Relaxed structures from a DFT study of the aqueous cleavage of the Si-H bond of Si(BH3⁻)(SiH3)(OH)-H (a cluster model of silicon with boron) by water; 3 further explicit waters

They can include metastable forms and fragments. Learned potentials proposed many of the starting structures.

The reactants' complex (1 B, 16 H, 5 O and 2 Si atoms, charge -1, singlet), relaxed in B3LYP-D4 in a continuum of water:
24
pbc="F F F"
B -1.242 1.419 1.598
Si -1.115 1.271 -0.395
O -1.227 -0.299 -1.056
Si 0.889 2.156 -1.29
H -2.17 2.051 -1.136
O 0.467 -1.497 2.034
O 0.896 -1.525 -2.168
O -1.729 -2.349 0.671
O 2.427 -1.418 0.092
H -0.183 1.068 2.135
H -1.427 2.616 1.851
H -2.187 0.742 2.016
H -2.498 -2.208 1.243
H 1.068 1.949 -2.76
H 0.96 3.632 -1.066
H 2.106 1.58 -0.643
H -0.944 -2.119 1.234
H 0.18 -0.565 2.112
H 1.212 -1.008 -2.925
H 0.091 -1.044 -1.837
H 1.185 -1.475 1.353
H -1.498 -1.011 -0.424
H 2.813 -0.529 0.126
H 1.928 -1.438 -0.764

The products' complex (1 B, 16 H, 5 O and 2 Si atoms, charge -1, singlet), relaxed in B3LYP-D4 in a continuum of water:
24
pbc="F F F"
B 0.649 -2.054 1.581
Si 0.029 -0.835 0.143
O -1.226 0.231 0.612
Si -0.943 -1.765 -1.811
H -0.692 1.576 3.445
O 0.55 1.947 -2.338
O 2.93 1.052 1.602
O -1.917 2.167 -1.171
O 1.293 0.145 -0.409
H 1.551 -2.776 1.14
H 1.08 -1.361 2.514
H -0.302 -2.743 1.968
H -1.165 0.561 1.522
H -1.433 -0.75 -2.792
H 0.03 -2.624 -2.549
H -2.112 -2.639 -1.493
H -0.382 2.069 -2.025
H 0.47 1.508 -3.199
H 2.713 0.437 2.319
H -0.171 1.02 3.41
H -2.647 1.819 -1.705
H -1.74 1.467 -0.492
H 2.355 0.754 0.856
H 1.081 0.793 -1.128

An intermediate (1 B, 16 H, 5 O and 2 Si atoms, charge -1, singlet), relaxed in B3LYP-D4 in a continuum of water:
24
pbc="F F F"
B -0.873 2.688 -0.452
Si 0.424 1.429 0.317
O 1.347 0.372 -0.398
Si 0.825 1.399 2.665
H -1.758 -0.579 0.728
O -2.159 0.221 -2.502
O 0.276 -1.089 -2.426
O 0.23 -3.409 -0.823
O 2.001 -1.974 0.697
H -0.934 2.63 -1.675
H -1.931 2.392 0.106
H -0.498 3.791 -0.047
H -0.613 -3.482 -0.35
H -0.323 1.944 3.439
H 1.099 0.013 3.135
H 2.021 2.231 2.978
H -1.918 1.073 -2.1
H -1.233 -0.963 1.124
H 0.184 -1.95 -1.961
H 0.712 -0.511 -1.748
H -1.311 -0.288 -2.495
H 0.841 -2.955 -0.189
H 1.797 -1.065 0.334
H 1.794 -1.918 1.642

A reactant or product on its own (1 B, 8 H, 2 O and 2 Si atoms, charge -1, singlet), relaxed in B3LYP-D4 in a continuum of water:
13
pbc="F F F"
B -1.535 -0.387 1.352
Si -0.306 0.432 0.031
O -1.126 0.879 -1.386
O 0.421 1.837 0.647
Si 1.517 -0.895 -0.732
H -2.413 0.433 1.651
H -2.045 -1.394 0.846
H -0.887 -0.702 2.357
H -0.592 1.2 -2.128
H 1.099 2.263 0.101
H 1.063 -2.162 -1.381
H 2.379 -0.202 -1.739
H 2.427 -1.303 0.38
